Relaxed surfaces of Li2ThI6 (P-31c)

Miller indices refer to the conventional cell with roughly a = 7.5 Å, c = 13.8 Å. A slab's termination, or an adsorbate's site, needn't be the most stable one. Unless it was free, the lattice is the bulk crystal's, which may come from another functional.

A (11-20) slab (36 I, 12 Li and 6 Th atoms), relaxed in r2SCAN+rVV10 with the first 30 atoms held:
54
Lattice="12.9022 0 0 0 13.7856 0 0 0 28.1047" pbc="T T F"
I 2.19 5.2 11.535
I 10.712 12.092 11.535
I 6.401 5.2 11.552
I 10.762 5.2 11.621
I 2.14 12.092 11.621
I 6.501 12.092 11.552
I 4.311 1.693 12.759
I 8.642 1.693 12.846
I 12.852 1.693 12.828
I 0.05 8.586 12.828
I 4.261 8.586 12.846
I 8.591 8.586 12.759
Li 6.451 0 14.052
Th 2.15 3.446 14.052
Li 10.752 3.446 14.052
Li 6.451 6.893 14.052
Li 2.15 10.339 14.052
Th 10.752 10.339 14.052
I 4.311 5.2 15.346
I 8.642 5.2 15.259
I 12.852 5.2 15.276
I 0.05 12.092 15.276
I 4.261 12.092 15.259
I 8.591 12.092 15.346
I 10.762 1.693 16.483
I 2.14 8.586 16.483
I 2.19 1.693 16.57
I 6.401 1.693 16.553
I 6.501 8.586 16.553
I 10.712 8.586 16.57
I 8.826 5.226 7.876
I 4.076 12.119 7.876
I 6.271 1.865 9.041
I 6.631 8.757 9.041
I 10.88 1.579 9.093
I 2.022 8.472 9.093
Th 8.645 3.409 10.203
Th 4.258 10.302 10.203
Li 4.624 3.426 10.616
Li 0.169 6.889 10.623
Li 8.278 10.318 10.616
Li 12.733 13.781 10.623
Li 0.169 0.004 17.481
Li 4.624 3.467 17.488
Li 12.733 6.897 17.481
Li 8.278 10.36 17.488
Th 8.645 3.484 17.901
Th 4.258 10.376 17.901
I 10.88 5.314 19.011
I 2.022 12.207 19.011
I 6.271 5.028 19.064
I 6.631 11.921 19.064
I 8.826 1.666 20.229
I 4.076 8.559 20.229

A (11-20) slab (36 I, 12 Li and 6 Th atoms), relaxed in r2SCAN+rVV10 with the first 30 atoms held:
54
Lattice="12.9022 0 0 0 13.7856 0 0 0 28.1047" pbc="T T F"
I 8.826 5.226 6.626
I 4.076 12.119 6.626
I 10.88 1.579 7.843
I 6.271 1.865 7.791
I 2.022 8.472 7.843
I 6.631 8.757 7.791
Th 8.645 3.409 8.953
Th 4.258 10.302 8.953
Li 4.624 3.426 9.366
Li 0.169 6.889 9.373
Li 8.278 10.318 9.366
Li 12.733 13.781 9.373
I 2.19 5.2 10.285
I 6.401 5.2 10.302
I 6.501 12.092 10.302
I 10.712 12.092 10.285
I 10.762 5.2 10.371
I 2.14 12.092 10.371
I 4.311 1.693 11.509
I 8.591 8.586 11.509
I 8.642 1.693 11.596
I 12.852 1.693 11.578
I 0.05 8.586 11.578
I 4.261 8.586 11.596
Li 6.451 0 12.802
Th 2.15 3.446 12.802
Li 10.752 3.446 12.802
Li 6.451 6.893 12.802
Li 2.15 10.339 12.802
Th 10.752 10.339 12.802
I 12.844 5.223 13.928
I 0.059 12.116 13.928
I 4.276 5.27 14.033
I 8.627 12.163 14.033
I 8.679 5.163 14.099
I 4.223 12.056 14.099
I 6.664 1.595 15.336
I 10.963 1.7 15.271
I 6.238 8.488 15.336
I 1.939 8.593 15.271
I 2.39 1.947 15.497
I 10.512 8.84 15.497
Li 0.353 0.077 16.13
Li 4.858 3.475 16.087
Li 12.549 6.97 16.13
Li 8.044 10.368 16.087
Th 8.806 3.443 16.722
Th 4.096 10.336 16.722
I 6.39 4.968 17.819
I 10.991 5.343 17.801
I 6.512 11.861 17.819
I 1.911 12.236 17.801
I 8.996 1.619 19.04
I 3.906 8.512 19.04

A (11-20) slab with CO added as an adsorbate (1 C, 36 I, 12 Li, 1 O and 6 Th atoms), relaxed in r2SCAN+rVV10 with the first 30 atoms held:
56
Lattice="12.9022 0 0 0 13.7856 0 0 0 28.1047" pbc="T T F"
I 8.826 5.226 6.626
I 4.076 12.119 6.626
I 10.88 1.579 7.843
I 6.271 1.865 7.791
I 2.022 8.472 7.843
I 6.631 8.757 7.791
Th 8.645 3.409 8.953
Th 4.258 10.302 8.953
Li 4.624 3.426 9.366
Li 0.169 6.889 9.373
Li 8.278 10.318 9.366
Li 12.733 13.781 9.373
I 2.19 5.2 10.285
I 6.401 5.2 10.302
I 6.501 12.092 10.302
I 10.712 12.092 10.285
I 10.762 5.2 10.371
I 2.14 12.092 10.371
I 4.311 1.693 11.509
I 8.591 8.586 11.509
I 8.642 1.693 11.596
I 12.852 1.693 11.578
I 0.05 8.586 11.578
I 4.261 8.586 11.596
Li 6.451 0 12.802
Th 2.15 3.446 12.802
Li 10.752 3.446 12.802
Li 6.451 6.893 12.802
Li 2.15 10.339 12.802
Th 10.752 10.339 12.802
I 0.059 12.132 13.913
I 12.852 5.224 13.962
I 8.658 5.143 14.11
I 4.265 5.267 14.053
I 4.254 12.071 14.088
I 8.632 12.152 14.05
I 1.984 8.652 15.196
I 6.626 1.559 15.332
I 10.955 1.711 15.292
I 6.267 8.472 15.341
I 2.37 1.913 15.479
I 10.584 8.809 15.482
Li 0.327 0.048 16.133
Li 4.813 3.431 16.093
Li 8.11 10.32 16.1
Li 12.689 6.882 16.314
Th 8.749 3.41 16.729
Th 4.127 10.344 16.698
C 1.472 5.801 17.258
O 2.296 5.118 17.601
I 6.321 4.916 17.833
I 6.556 11.813 17.836
I 1.944 12.24 17.79
I 10.825 5.367 17.873
I 8.946 1.563 19.03
I 3.838 8.48 18.986

A (11-20) slab with CO added as an adsorbate (1 C, 36 I, 12 Li, 1 O and 6 Th atoms), relaxed in r2SCAN+rVV10 with the first 30 atoms held:
56
Lattice="12.9022 0 0 0 13.7856 0 0 0 28.1047" pbc="T T F"
I 8.826 5.226 6.626
I 4.076 12.119 6.626
I 10.88 1.579 7.843
I 6.271 1.865 7.791
I 2.022 8.472 7.843
I 6.631 8.757 7.791
Th 8.645 3.409 8.953
Th 4.258 10.302 8.953
Li 4.624 3.426 9.366
Li 0.169 6.889 9.373
Li 8.278 10.318 9.366
Li 12.733 13.781 9.373
I 2.19 5.2 10.285
I 6.401 5.2 10.302
I 6.501 12.092 10.302
I 10.712 12.092 10.285
I 10.762 5.2 10.371
I 2.14 12.092 10.371
I 4.311 1.693 11.509
I 8.591 8.586 11.509
I 8.642 1.693 11.596
I 12.852 1.693 11.578
I 0.05 8.586 11.578
I 4.261 8.586 11.596
Li 6.451 0 12.802
Th 2.15 3.446 12.802
Li 10.752 3.446 12.802
Li 6.451 6.893 12.802
Li 2.15 10.339 12.802
Th 10.752 10.339 12.802
I 12.841 5.222 13.926
I 4.272 5.262 14.043
I 0.03 12.109 13.993
I 8.61 12.147 14.031
I 8.656 5.168 14.092
I 4.23 12.027 14.115
I 10.901 1.711 15.183
I 6.634 1.571 15.338
I 6.268 8.444 15.33
I 1.947 8.571 15.275
I 2.374 1.901 15.474
I 10.512 8.81 15.488
Li 4.821 3.447 16.086
Li 12.558 6.966 16.127
Li 8.068 10.336 16.077
Li 0.243 0.142 16.367
Th 8.78 3.43 16.691
Th 4.131 10.28 16.724
I 6.366 4.918 17.838
I 11 5.292 17.779
I 6.547 11.808 17.827
I 1.982 12.167 17.844
C 0.031 1.35 18.21
I 9.051 1.562 18.979
I 3.948 8.432 19.026
O 0.094 2.014 19.113

A (11-20) slab with CO added as an adsorbate (1 C, 36 I, 12 Li, 1 O and 6 Th atoms), relaxed in r2SCAN+rVV10 with the first 30 atoms held:
56
Lattice="12.9022 0 0 0 13.7856 0 0 0 28.1047" pbc="T T F"
I 8.826 5.226 6.626
I 4.076 12.119 6.626
I 10.88 1.579 7.843
I 6.271 1.865 7.791
I 2.022 8.472 7.843
I 6.631 8.757 7.791
Th 8.645 3.409 8.953
Th 4.258 10.302 8.953
Li 4.624 3.426 9.366
Li 0.169 6.889 9.373
Li 8.278 10.318 9.366
Li 12.733 13.781 9.373
I 2.19 5.2 10.285
I 6.401 5.2 10.302
I 6.501 12.092 10.302
I 10.712 12.092 10.285
I 10.762 5.2 10.371
I 2.14 12.092 10.371
I 4.311 1.693 11.509
I 8.591 8.586 11.509
I 8.642 1.693 11.596
I 12.852 1.693 11.578
I 0.05 8.586 11.578
I 4.261 8.586 11.596
Li 6.451 0 12.802
Th 2.15 3.446 12.802
Li 10.752 3.446 12.802
Li 6.451 6.893 12.802
Li 2.15 10.339 12.802
Th 10.752 10.339 12.802
I 12.847 5.242 13.876
I 0.056 12.119 13.924
I 4.279 5.271 14.012
I 8.634 12.163 14.04
I 4.231 12.061 14.104
I 8.681 5.138 14.215
I 1.962 8.59 15.23
I 10.959 1.743 15.255
I 6.23 8.484 15.346
I 6.717 1.575 15.372
I 2.376 1.942 15.496
I 10.517 8.83 15.499
Li 4.834 3.386 15.98
Li 12.619 7.018 16.036
Li 0.285 0.107 16.117
Li 8.04 10.363 16.082
Th 4.083 10.339 16.721
Th 8.823 3.432 16.874
I 6.233 4.921 17.747
I 11.253 5.239 17.692
I 6.504 11.826 17.842
I 1.88 12.231 17.773
I 9.088 1.175 18.843
I 3.854 8.502 19.027
C 8.811 4.218 19.413
O 8.802 4.536 20.497
